Relaxed structures from a DFT study of one Pt atom on free-standing monolayer GaSe with one Se vacancy in the upper face

They can include metastable forms and reference structures, such as a clean host or a free molecule. Learned potentials proposed many of the starting structures, and made any amorphous part.

A slab (Ga32PtSe31), relaxed in r2SCAN+rVV10:
64
Lattice="15.0029 0 0 -7.5014 12.9929 0 0 0 19" pbc="T T F"
Se -0.137 0.419 6.782
Se -5.299 9.393 6.886
Se 3.916 0.071 7.172
Se 1.907 3.295 7.331
Se -0.026 6.469 7.334
Se -1.832 9.734 7.329
Se 5.499 9.681 7.315
Se 9.373 3.236 7.381
Se 13.074 3.234 7.402
Se 5.653 3.278 7.363
Se 11.233 6.414 7.426
Se 3.73 6.49 7.397
Se 7.459 6.49 7.401
Se 1.832 9.705 7.359
Pt -6.181 11.574 7.355
Se 3.72 12.933 7.392
Se 0.033 12.981 7.359
Ga 1.834 0.993 8.203
Ga -3.808 10.831 8.326
Ga 13.178 1.014 8.45
Ga 5.683 1.109 8.493
Ga 9.382 1.073 8.534
Ga -0.013 4.31 8.489
Ga 3.763 4.321 8.523
Ga 7.515 4.332 8.549
Ga 1.822 7.549 8.53
Ga -1.889 7.571 8.496
Ga 9.364 7.605 8.485
Ga -0.017 10.814 8.517
Ga 11.231 4.28 8.586
Ga 5.584 7.567 8.562
Ga 3.667 10.764 8.551
Ga 7.118 10.763 8.733
Ga 1.967 1.141 10.661
Ga -3.844 10.833 10.771
Ga 13.391 0.737 10.895
Ga 5.648 1.103 10.922
Ga -0.033 4.285 10.914
Ga 3.773 4.322 10.948
Ga -1.913 7.562 10.923
Ga 9.3 7.688 10.923
Ga -0.061 10.81 10.941
Ga 9.394 1.075 10.961
Ga 11.265 4.239 11.003
Ga 7.527 4.335 10.982
Ga 1.804 7.54 10.965
Ga 5.603 7.627 10.997
Ga 3.668 10.753 10.992
Ga 7.224 11.287 11.141
Se 3.669 0.005 11.962
Se 13.208 3.016 12.03
Se 1.85 3.147 12.026
Se -2 9.759 12.027
Se 9.215 9.95 11.984
Se 3.81 12.953 12.047
Se 5.633 3.243 12.127
Se -0.067 6.435 12.114
Se 3.71 6.481 12.117
Se 7.493 6.528 12.112
Se 11.197 6.504 12.057
Se 1.773 9.699 12.14
Se -0.016 12.976 12.108
Se 9.374 3.216 12.175
Se 5.542 9.766 12.218

A slab (Ga32PtSe31), relaxed in r2SCAN+rVV10:
64
Lattice="15.0029 0 0 -7.5014 12.9929 0 0 0 19" pbc="T T F"
Se -5.199 9.621 6.902
Se 5.181 9.619 6.902
Se -0.009 0.118 7.04
Se 7.492 6.345 7.149
Se 3.746 0.023 7.331
Se 11.238 0.023 7.33
Se 5.609 3.237 7.329
Se 9.375 3.237 7.329
Se -1.879 3.265 7.324
Se 1.86 3.263 7.325
Se 3.709 6.436 7.322
Se 11.274 6.437 7.321
Se -0.01 6.51 7.298
Se -1.831 9.772 7.325
Se 1.813 9.771 7.325
Se 7.492 0.011 7.35
Pt 7.493 9.176 7.449
Ga 1.808 1.081 8.395
Ga 13.177 1.081 8.391
Ga 5.623 7.583 8.352
Ga 9.36 7.584 8.353
Ga -3.75 10.811 8.438
Ga 3.732 10.811 8.436
Ga 5.613 1.092 8.497
Ga 9.371 1.093 8.497
Ga 3.739 4.311 8.496
Ga 7.492 4.299 8.486
Ga 11.245 4.312 8.495
Ga -0.009 4.364 8.477
Ga -1.881 7.592 8.459
Ga 1.862 7.592 8.459
Ga -0.009 10.849 8.517
Ga 7.496 11.23 8.531
Ga 5.648 7.655 10.797
Ga 9.337 7.655 10.797
Ga 1.659 0.972 10.856
Ga 13.316 0.981 10.853
Ga 5.596 1.108 10.927
Ga 9.386 1.108 10.927
Ga -0.009 4.345 10.906
Ga 3.735 4.31 10.921
Ga 11.247 4.312 10.92
Ga 7.491 4.353 10.918
Ga -1.88 7.596 10.89
Ga 1.862 7.596 10.891
Ga -3.782 10.838 10.867
Ga -0.008 10.847 10.937
Ga 3.765 10.838 10.865
Ga 7.497 11.379 10.987
Se 3.633 0.014 12.007
Se 11.35 0.015 12.007
Se 1.814 3.158 12.033
Se 13.168 3.161 12.033
Se 3.769 6.537 12.011
Se 11.215 6.537 12.011
Se 7.492 6.56 11.993
Se 5.718 9.88 11.955
Se 9.27 9.878 11.958
Se 7.492 0.019 12.095
Se 5.618 3.267 12.098
Se 9.366 3.268 12.098
Se -0.009 6.508 12.069
Se -1.912 9.763 12.056
Se 1.897 9.763 12.056

A slab (Ga32PtSe31), relaxed in r2SCAN+rVV10:
64
Lattice="15.0029 0 0 -7.5014 12.9929 0 0 0 19" pbc="T T F"
Se 0.151 0.09 6.838
Se 5.945 9.438 6.849
Se 11.143 0.427 6.857
Se -1.831 3.32 7.242
Se -5.54 9.749 7.242
Se 1.797 9.702 7.218
Se 3.777 0.003 7.28
Se 1.889 3.273 7.279
Se 5.63 3.252 7.297
Se 9.336 3.277 7.31
Se 7.507 6.447 7.31
Se -3.746 6.5 7.297
Se 0.005 6.519 7.28
Se 3.731 6.492 7.332
Se -1.855 9.741 7.28
Se -0.015 12.981 7.335
Pt 5.248 11.69 7.393
Ga 13.243 1.079 8.225
Ga 7.558 10.932 8.219
Ga 1.831 1.06 8.34
Ga 9.411 1.087 8.413
Ga 11.26 4.318 8.424
Ga 0.019 4.362 8.433
Ga 5.646 7.61 8.407
Ga 9.369 7.593 8.424
Ga -3.715 10.831 8.434
Ga 5.616 1.096 8.461
Ga 3.756 4.319 8.46
Ga 7.484 4.321 8.488
Ga -1.871 7.583 8.452
Ga 1.849 7.576 8.472
Ga -0.018 10.808 8.473
Ga 3.498 10.687 8.553
Ga 13.432 0.939 10.697
Ga 7.525 11.15 10.692
Ga 1.591 0.924 10.785
Ga 9.441 1.077 10.843
Ga 5.651 7.639 10.838
Ga 5.575 1.098 10.889
Ga 0.007 4.327 10.855
Ga 3.738 4.283 10.888
Ga 7.487 4.324 10.91
Ga 11.279 4.287 10.853
Ga -1.876 7.581 10.887
Ga 1.852 7.593 10.913
Ga 9.352 7.624 10.853
Ga -3.753 10.839 10.856
Ga -0.002 10.803 10.914
Ga 3.678 10.79 10.973
Se 11.42 0.02 11.915
Se 13.187 3.111 11.935
Se 5.722 9.88 11.913
Se 9.285 9.865 11.935
Se 3.607 0.016 11.969
Se 7.519 0.008 11.999
Se 1.817 3.123 11.969
Se 9.398 3.229 12.025
Se 3.766 6.511 11.998
Se 7.493 6.527 12.023
Se 11.238 6.489 12.005
Se 5.612 3.242 12.086
Se -0.012 6.474 12.055
Se -1.904 9.749 12.057
Se 1.831 9.721 12.162

A slab (Ga32PtSe31), relaxed in r2SCAN+rVV10:
64
Lattice="15.0029 0 0 -7.5014 12.9929 0 0 0 19" pbc="T T F"
Se -0.002 0.001 7.079
Se -1.879 3.261 7.147
Se 1.875 3.26 7.146
Se -5.619 9.738 7.147
Se 5.614 9.738 7.147
Se -3.742 12.989 7.147
Se 3.738 12.988 7.147
Se 7.5 0.003 7.178
Se 5.625 3.249 7.172
Se 9.374 3.249 7.172
Se -0.002 6.499 7.165
Se 3.751 6.496 7.178
Se 7.5 6.496 7.173
Se 11.249 6.496 7.178
Se -1.875 9.744 7.165
Se 1.871 9.744 7.164
Ga 1.861 1.076 8.267
Ga 5.618 1.083 8.329
Ga 9.381 1.083 8.328
Ga 13.138 1.076 8.266
Ga -0.002 4.331 8.318
Ga 3.745 4.326 8.328
Ga 7.499 4.331 8.331
Ga 11.253 4.327 8.329
Ga -1.875 7.58 8.327
Ga 1.872 7.581 8.326
Ga 5.627 7.585 8.329
Ga 9.373 7.585 8.329
Ga -3.753 10.828 8.317
Ga -0.001 10.826 8.326
Ga 3.748 10.828 8.318
Ga 7.5 10.843 8.266
Ga 1.805 1.044 10.7
Ga 13.194 1.044 10.7
Ga 7.5 10.907 10.7
Ga 5.61 1.083 10.761
Ga 9.389 1.083 10.761
Ga -0.001 4.327 10.751
Ga 3.742 4.319 10.761
Ga 7.5 4.331 10.763
Ga 11.257 4.32 10.761
Ga -1.874 7.581 10.758
Ga 1.871 7.582 10.757
Ga 5.632 7.592 10.762
Ga 9.368 7.592 10.762
Ga -3.757 10.831 10.75
Ga -0.002 10.824 10.757
Ga 3.752 10.83 10.751
Pt -0.002 0.001 11.897
Se 3.71 0.001 11.903
Se 7.5 0 11.911
Se 11.289 0.001 11.902
Se 1.855 3.215 11.903
Se 5.621 3.247 11.921
Se 9.378 3.247 11.921
Se 13.145 3.215 11.902
Se -3.752 6.497 11.912
Se -0.001 6.491 11.913
Se 3.749 6.497 11.911
Se 7.5 6.5 11.921
Se -1.882 9.748 11.913
Se 1.878 9.748 11.914
Se 5.644 9.779 11.902
Se 9.355 9.778 11.903

A slab (Ga32PtSe31), relaxed in r2SCAN+rVV10:
64
Lattice="15.0029 0 0 -7.5014 12.9929 0 0 0 19" pbc="T T F"
Se -1.923 3.355 6.846
Se -7.419 12.891 6.782
Se 1.86 3.304 7.002
Se -3.636 12.953 6.98
Se 5.647 3.248 7.1
Se 3.734 6.487 7.085
Se 7.511 6.466 7.09
Se -1.858 9.729 7.085
Se 1.872 9.746 7.107
Se 5.595 9.701 7.085
Se 9.364 9.722 7.06
Se 7.587 0.005 7.152
Se 9.424 3.233 7.181
Se 11.239 6.487 7.184
Se 11.39 0.004 7.259
Se -0.014 6.422 7.267
Ga 1.907 1.038 7.915
Ga 13.425 1.195 8.033
Ga 5.664 1.077 8.246
Ga 3.74 4.317 8.223
Ga 5.628 7.535 8.238
Ga -3.756 10.81 8.202
Ga 7.483 10.832 8.19
Ga 9.464 1.076 8.335
Ga -0.084 4.131 8.314
Ga 7.522 4.319 8.282
Ga 11.335 4.295 8.315
Ga -1.891 7.597 8.3
Ga 1.883 7.58 8.275
Ga 9.346 7.591 8.274
Ga 0.001 10.815 8.276
Ga 3.761 10.775 8.309
Pt -0.947 2.245 10.115
Ga 1.592 1.432 10.303
Ga -3.864 10.926 10.626
Ga 5.535 1.088 10.676
Ga 3.767 4.342 10.661
Ga 7.538 4.307 10.71
Ga 5.614 7.504 10.667
Ga 1.879 7.624 10.694
Ga 9.294 7.65 10.7
Ga -1.974 7.69 10.715
Ga 3.686 10.727 10.739
Ga -0.058 10.845 10.71
Ga 7.324 10.926 10.661
Ga 9.445 1.073 10.754
Ga 11.364 4.311 10.789
Ga -0.026 4.452 10.931
Ga 13.647 0.134 11.058
Se 3.455 0.129 11.649
Se 7.461 0.023 11.843
Se 5.622 3.247 11.834
Se 11.177 6.573 11.846
Se 5.586 9.636 11.835
Se 9.238 9.886 11.794
Se 9.421 3.241 11.881
Se 1.909 3.28 11.882
Se 3.723 6.477 11.852
Se 7.483 6.474 11.868
Se -0.038 6.641 11.863
Se 1.797 9.741 11.908
Se -1.996 9.858 11.856
Se 3.825 12.875 11.892
Se -1.874 3.416 12.218

A slab (Ga32PtSe31), relaxed in r2SCAN+rVV10:
64
Lattice="15.0029 0 0 -7.5014 12.9929 0 0 0 19" pbc="T T F"
Se -1.891 3.298 6.41
Se 14.965 0.03 7.143
Se 3.74 0.001 7.335
Se 11.238 0 7.283
Se 1.855 3.262 7.314
Se -0.023 6.468 7.346
Se 3.746 6.5 7.343
Se 7.5 6.498 7.335
Se -1.891 9.73 7.33
Se 1.852 9.728 7.339
Se 5.605 9.739 7.308
Se 9.36 9.752 7.347
Se 9.404 3.243 7.351
Se 5.633 3.258 7.359
Se 11.254 6.453 7.418
Se -0.014 12.991 7.357
Ga 13.116 1.402 8.088
Ga -0.293 4.149 8.185
Ga 11.559 4.112 8.212
Ga 1.787 1.067 8.366
Ga 7.456 10.915 8.399
Ga 5.612 1.087 8.501
Ga 9.397 1.076 8.479
Ga 3.729 4.336 8.492
Ga 7.534 4.341 8.504
Ga -1.87 7.568 8.505
Ga 1.852 7.552 8.498
Ga 5.627 7.587 8.49
Ga 9.361 7.574 8.511
Ga -3.753 10.824 8.487
Ga -0.022 10.815 8.495
Ga 3.74 10.838 8.471
Pt 13.174 3.129 9.883
Ga 1.711 1.05 10.816
Ga 7.42 11.08 10.842
Ga 5.604 1.092 10.931
Ga 9.465 1.074 10.905
Ga 3.758 4.329 10.918
Ga 7.517 4.35 10.932
Ga -1.878 7.592 10.928
Ga 1.872 7.583 10.925
Ga 5.642 7.614 10.924
Ga 9.321 7.635 10.936
Ga -3.774 10.847 10.913
Ga -0.023 10.827 10.927
Ga 3.739 10.839 10.897
Ga 13.568 0.933 11.047
Ga 11.381 4.216 11.139
Ga -0.082 4.296 11.137
Se 3.625 0.032 12.033
Se 5.659 9.83 12.042
Se 9.269 9.887 12.027
Se 3.892 12.99 12.01
Se 7.518 0.009 12.061
Se 1.872 3.176 12.056
Se 9.377 3.229 12.095
Se 5.632 3.259 12.086
Se -0.003 6.518 12.118
Se 3.754 6.508 12.081
Se 7.489 6.515 12.111
Se 11.23 6.51 12.052
Se -1.911 9.76 12.098
Se 1.869 9.753 12.074
Se 13.228 3.063 12.59

A slab (Ga32PtSe31), relaxed in r2SCAN+rVV10:
64
Lattice="15.0029 0 0 -7.5014 12.9929 0 0 0 19" pbc="T T F"
Se -7.191 12.677 6.784
Se -1.997 3.721 6.886
Se 2.039 3.369 7.165
Se 3.825 0.017 7.326
Se 0.03 6.553 7.327
Se -1.895 9.748 7.332
Se 3.648 12.927 7.308
Pt -0.549 1.868 7.356
Se 9.367 3.227 7.397
Se 5.683 3.27 7.362
Se 3.775 6.543 7.358
Se 7.507 6.512 7.38
Se 11.188 6.534 7.423
Se 1.838 9.74 7.356
Se 9.354 9.719 7.401
Se 5.577 9.76 7.39
Se 0.001 12.99 7.394
Ga 1.797 1.106 8.2
Ga -0.004 4.294 8.323
Ga 5.641 1.111 8.519
Ga 11.285 4.32 8.482
Ga 3.818 4.379 8.49
Ga 7.528 4.355 8.547
Ga -1.872 7.583 8.493
Ga 1.873 7.585 8.515
Ga 5.639 7.601 8.532
Ga -3.759 10.84 8.486
Ga -0.035 10.81 8.527
Ga 3.673 10.801 8.547
Ga 7.484 10.916 8.452
Ga 9.364 1.065 8.557
Ga 9.341 7.6 8.584
Ga 12.898 0.79 8.726
Ga 1.994 1.149 10.657
Ga -0.021 4.261 10.767
Ga 5.648 1.119 10.945
Ga 11.326 4.223 10.92
Ga 3.797 4.352 10.92
Ga 1.848 7.548 10.939
Ga -1.891 7.568 10.921
Ga -3.79 10.836 10.911
Ga 7.351 11.243 10.895
Ga 9.425 1.052 10.993
Ga 7.536 4.364 10.98
Ga 5.646 7.612 10.959
Ga 9.322 7.65 11.001
Ga -0.052 10.798 10.962
Ga 3.663 10.806 10.988
Ga 13.402 0.624 11.135
Se 3.669 0.042 12.023
Se 13.245 3.016 11.977
Se 1.858 3.187 11.961
Se -0.032 6.394 12.025
Se 5.638 9.828 12.045
Se 9.234 9.944 12.028
Se 9.419 3.237 12.109
Se 5.643 3.269 12.123
Se 3.746 6.504 12.104
Se 11.25 6.457 12.056
Se -1.944 9.731 12.11
Se 1.803 9.692 12.137
Se -0.015 12.978 12.114
Se 7.49 6.523 12.172
Se 3.745 12.922 12.216

A slab (Ga32PtSe31), relaxed in r2SCAN+rVV10:
64
Lattice="15.0029 0 0 -7.5014 12.9929 0 0 0 19" pbc="T T F"
Se -0.022 0.042 6.6
Se 3.712 0.037 7.61
Se 11.247 0.037 7.611
Se -1.885 3.277 7.612
Se 1.841 3.276 7.611
Se 5.605 3.289 7.634
Se 9.354 3.289 7.633
Se -0.021 6.531 7.643
Se 7.48 6.536 7.629
Se -5.652 9.802 7.614
Se -1.902 9.789 7.641
Se 1.859 9.789 7.641
Se 5.609 9.802 7.615
Se 7.48 0.049 7.665
Se 3.736 6.533 7.663
Se 11.224 6.533 7.663
Ga 1.525 0.933 8.385
Ga 13.434 0.934 8.385
Ga 7.48 11.248 8.386
Ga 5.568 1.128 8.79
Ga 9.39 1.129 8.791
Ga -0.021 4.344 8.777
Ga 3.715 4.338 8.79
Ga 11.244 4.338 8.79
Ga 7.48 4.374 8.792
Ga -1.893 7.623 8.792
Ga 1.849 7.624 8.792
Ga 5.627 7.646 8.79
Ga 9.332 7.646 8.79
Ga -3.794 10.882 8.777
Ga -0.021 10.862 8.792
Ga 3.75 10.882 8.778
Pt -0.022 0.042 10.17
Ga 5.6 1.141 11.221
Ga 9.359 1.142 11.221
Ga -0.022 4.348 11.21
Ga 3.742 4.359 11.22
Ga 7.48 4.374 11.225
Ga 11.217 4.36 11.22
Ga -1.89 7.625 11.22
Ga 1.847 7.625 11.22
Ga 5.623 7.612 11.22
Ga 9.337 7.612 11.22
Ga -3.79 10.881 11.21
Ga -0.021 10.859 11.221
Ga 3.747 10.88 11.211
Ga 1.741 1.058 11.373
Ga 13.217 1.059 11.372
Ga 7.48 10.997 11.37
Se 3.716 0.05 12.394
Se 7.48 0.044 12.367
Se 11.243 0.05 12.394
Se 1.855 3.274 12.394
Se 5.61 3.292 12.396
Se 9.349 3.293 12.397
Se 13.104 3.274 12.393
Se -0.022 6.522 12.376
Se 3.732 6.535 12.367
Se 7.48 6.531 12.4
Se 11.227 6.535 12.367
Se -1.91 9.793 12.378
Se 1.866 9.793 12.379
Se 5.618 9.792 12.39
Se 9.342 9.792 12.39

A slab (Ga32PtSe31), relaxed in r2SCAN+rVV10:
64
Lattice="15.0029 0 0 -7.5014 12.9929 0 0 0 19" pbc="T T F"
Se 1.829 3.246 6.394
Se 7.456 12.971 6.87
Se 5.656 3.227 6.994
Se 13.035 3.197 7.014
Se -0.083 6.519 6.972
Se 3.724 6.54 6.994
Se 7.472 6.499 7.025
Se -1.947 9.731 7.03
Se 1.801 9.713 7.014
Se 5.569 9.749 7.025
Se 9.306 9.744 7.037
Se -3.766 12.973 7.01
Se -0.041 12.976 7.044
Se 3.708 12.961 7.023
Se 9.341 3.235 7.051
Se 11.181 6.482 7.059
Ga 3.664 4.284 7.835
Ga 1.801 1.163 7.865
Ga -0.01 4.285 7.893
Ga 13.129 1.01 8.197
Ga 5.588 1.074 8.198
Ga 9.354 1.055 8.195
Ga 11.211 4.316 8.219
Ga 7.488 4.351 8.204
Ga 1.804 7.549 8.177
Ga -1.947 7.568 8.195
Ga 5.61 7.594 8.184
Ga 9.32 7.597 8.216
Ga -3.822 10.81 8.187
Ga -0.061 10.801 8.188
Ga 3.673 10.798 8.185
Ga 7.44 10.872 8.198
Pt 1.854 3.307 9.118
Ga 13.413 0.7 10.624
Ga 9.389 1.05 10.623
Ga 5.594 1.087 10.625
Ga 11.283 4.244 10.644
Ga 7.467 4.344 10.632
Ga -1.934 7.526 10.621
Ga 1.793 7.521 10.604
Ga 5.592 7.581 10.609
Ga -3.86 10.828 10.607
Ga -0.08 10.791 10.619
Ga 3.65 10.78 10.618
Ga 7.295 11.231 10.631
Ga 9.29 7.649 10.653
Ga 1.97 1.467 10.77
Ga 0.231 4.106 10.876
Ga 3.421 4.138 10.885
Se 13.202 3.011 11.686
Se 3.687 6.452 11.724
Se 5.571 9.772 11.736
Se 9.19 9.907 11.731
Se 3.778 12.943 11.742
Se 3.668 0.014 11.758
Se 5.567 3.248 11.757
Se 9.351 3.219 11.778
Se -0.055 6.404 11.755
Se 7.449 6.506 11.801
Se 11.192 6.468 11.77
Se -1.975 9.719 11.761
Se 1.78 9.684 11.772
Se -0.034 12.969 11.764
Se 1.812 3.131 12.606
